Relaxed structures: Fm-3m Al(100) on F-43m GaP(100)

4 cells of Al(100) on 2 of GaP(100), with [01-1] along [001]; the film is strained by −3.4% and −3.4% in the plane and +3.9% along its normal. The learned potential PET-MAD placed the film on the substrate, for up to three pairs of terminations. DFT then relaxed up to 6 Å on each side of the interface, with the rest of the substrate held and the rest of the film rigid, and the same atoms of each slab alone.

The interface (24 Al, 14 Ga and 14 P atoms), relaxed in r2SCAN+rVV10:
52
Lattice="3.8427 3.8427 0 -3.8427 3.8427 0 0 0 43.2" pbc="T T F"
Ga 1.922 1.923 6.791
P -1.916 3.591 6.922
P 1.925 4.096 6.922
Ga -3.838 3.842 8.369
Ga 0.003 3.841 8.37
P 0.007 1.92 9.754
P -0.002 5.763 9.752
Ga -1.92 1.922 11.101
Ga -1.917 5.763 11.108
P -1.921 3.843 12.462
P 1.921 3.843 12.462
Ga 0 0 13.82
Ga 0 3.843 13.82
P 0 1.921 15.179
P 0 5.764 15.179
Ga -1.921 1.921 16.537
Ga 1.921 1.921 16.537
P -1.921 3.843 17.896
P 1.921 3.843 17.896
Ga 0 3.844 19.237
Ga 0 0.001 19.265
P 0 1.945 20.605
P 0 5.743 20.605
Ga -1.921 1.923 21.968
Ga 1.921 1.923 21.968
P -2.116 3.844 23.324
P 2.114 3.844 23.324
Ga -0.001 3.845 24.25
Al -2.267 3.847 25.793
Al 2.272 3.846 25.793
Al 0.002 2.144 26.203
Al 0.003 5.548 26.201
Al 0.003 0.005 28.122
Al -1.919 1.926 28.076
Al 1.925 1.926 28.076
Al 0.004 3.847 28.248
Al 0.004 1.905 30.239
Al -1.918 3.848 30.181
Al 1.926 3.847 30.181
Al 0.004 5.79 30.239
Al 0.004 0.005 32.265
Al -1.917 1.926 32.265
Al 1.926 1.926 32.265
Al 0.004 3.848 32.265
Al 0.003 1.925 34.34
Al -1.918 3.846 34.34
Al 1.924 3.846 34.34
Al 0.003 5.767 34.34
Al -1.916 1.923 36.421
Al -3.838 3.844 36.421
Al 0.005 3.844 36.421
Al -1.916 5.766 36.421

The slab of F-43m GaP(100) alone (14 Ga and 14 P atoms), relaxed in r2SCAN+rVV10:
28
Lattice="3.8427 3.8427 0 -3.8427 3.8427 0 0 0 30.24" pbc="T T F"
Ga 1.922 1.923 6.731
P -1.916 3.591 6.862
P 1.925 4.096 6.861
Ga -3.838 3.842 8.308
Ga 0.003 3.841 8.309
P 0.007 1.92 9.693
P -0.002 5.763 9.692
Ga -1.92 1.922 11.041
Ga -1.917 5.763 11.048
P -1.921 3.843 12.401
P 1.921 3.843 12.401
Ga 0 0 13.76
Ga 0 3.843 13.76
P 0 1.921 15.119
P 0 5.764 15.119
Ga -1.921 1.921 16.477
Ga 1.921 1.921 16.477
P -1.921 3.843 17.836
P 1.921 3.843 17.836
Ga 0 0 19.195
Ga 0 3.843 19.194
P 0.001 1.921 20.552
P 0.001 5.765 20.552
Ga -1.92 1.922 21.93
Ga -1.92 5.765 21.93
P -2.172 3.843 23.381
P 2.176 3.843 23.381
Ga 0.002 3.844 23.575

The strained slab of Fm-3m Al(100) alone (24 Al atoms), relaxed in r2SCAN+rVV10:
24
Lattice="3.8427 3.8427 0 -3.8427 3.8427 0 0 0 24" pbc="T T F"
Al 0.008 1.929 6.829
Al -1.917 3.847 6.829
Al 1.933 3.847 6.829
Al 0.008 5.765 6.829
Al -1.914 1.926 8.888
Al -3.835 3.847 8.888
Al 0.008 3.847 8.888
Al -1.914 5.769 8.888
Al 0.008 1.926 10.953
Al -1.913 3.848 10.953
Al 1.929 3.848 10.953
Al 0.008 5.769 10.953
Al -1.914 1.927 13.032
Al -3.835 3.848 13.032
Al 0.008 3.848 13.032
Al -1.914 5.769 13.032
Al 0.007 1.925 15.107
Al -1.915 3.846 15.107
Al 1.928 3.846 15.107
Al 0.007 5.768 15.107
Al -1.913 1.924 17.188
Al -3.834 3.845 17.188
Al 0.008 3.845 17.188
Al -1.913 5.766 17.188

The interface (24 Al, 14 Ga and 14 P atoms), relaxed in r2SCAN+rVV10:
52
Lattice="3.8427 3.8427 0 -3.8427 3.8427 0 0 0 44.8" pbc="T T F"
P -1.919 3.831 6.856
Ga -3.376 3.841 8.549
Ga -0.467 3.842 8.553
P 0.002 1.92 9.831
P 0 5.765 9.831
Ga 1.923 1.947 11.211
Ga 1.922 5.737 11.209
P -1.922 3.842 12.553
P 1.921 3.842 12.58
Ga 0 0 13.919
Ga 0 3.843 13.919
P 0 1.921 15.278
P 0 5.764 15.278
Ga -1.921 1.921 16.636
Ga 1.921 1.921 16.636
P -1.921 3.843 17.995
P 1.921 3.843 17.995
Ga 0 0 19.354
Ga 0 3.843 19.354
P -0.019 1.922 20.7
P 0.023 5.764 20.718
Ga 1.909 1.924 22.017
Ga -1.902 1.924 22.114
P 1.916 3.791 23.425
P -1.926 3.901 23.424
Ga -0.008 4.032 24.794
Ga -0.008 7.508 24.795
P -0.559 1.928 26.084
Al 0.832 5.77 26.522
Al 1.366 1.939 27.687
Al 3.252 3.833 27.682
Al -0.603 3.876 27.682
Al -2.479 3.855 29.649
Al 1.365 3.869 29.644
Al -0.582 1.94 29.727
Al -0.506 5.782 29.741
Al 1.374 1.942 31.724
Al -0.553 3.854 31.76
Al 3.289 3.871 31.761
Al 1.36 5.783 31.771
Al -0.554 1.942 33.817
Al -2.475 3.863 33.817
Al 1.368 3.863 33.817
Al -0.554 5.784 33.817
Al 1.367 1.94 35.893
Al -0.555 3.861 35.893
Al 3.288 3.861 35.893
Al 1.367 5.782 35.893
Al -0.553 1.938 37.973
Al -2.474 3.86 37.973
Al 1.369 3.86 37.973
Al -0.553 5.781 37.973

The slab of F-43m GaP(100) alone (14 Ga and 14 P atoms), relaxed in r2SCAN+rVV10:
28
Lattice="3.8427 3.8427 0 -3.8427 3.8427 0 0 0 33.6" pbc="T T F"
P -1.919 3.831 7.019
Ga -3.376 3.841 8.712
Ga -0.467 3.842 8.717
P 0.002 1.92 9.994
P 0 5.765 9.994
Ga 1.923 1.947 11.374
Ga 1.922 5.737 11.373
P -1.922 3.842 12.717
P 1.921 3.842 12.743
Ga 0 0 14.083
Ga 0 3.843 14.083
P 0 1.921 15.441
P 0 5.764 15.441
Ga -1.921 1.921 16.8
Ga 1.921 1.921 16.8
P -1.921 3.843 18.159
P 1.921 3.843 18.159
Ga 0 0 19.517
Ga 0 3.843 19.517
P -0.004 1.921 20.881
P 0.003 5.764 20.867
Ga -1.905 5.764 22.227
Ga 1.902 5.764 22.241
P 1.926 3.835 23.612
P -1.917 3.851 23.612
Ga 0.005 0.484 24.898
Ga 0.005 3.361 24.898
P -0.082 1.923 26.585
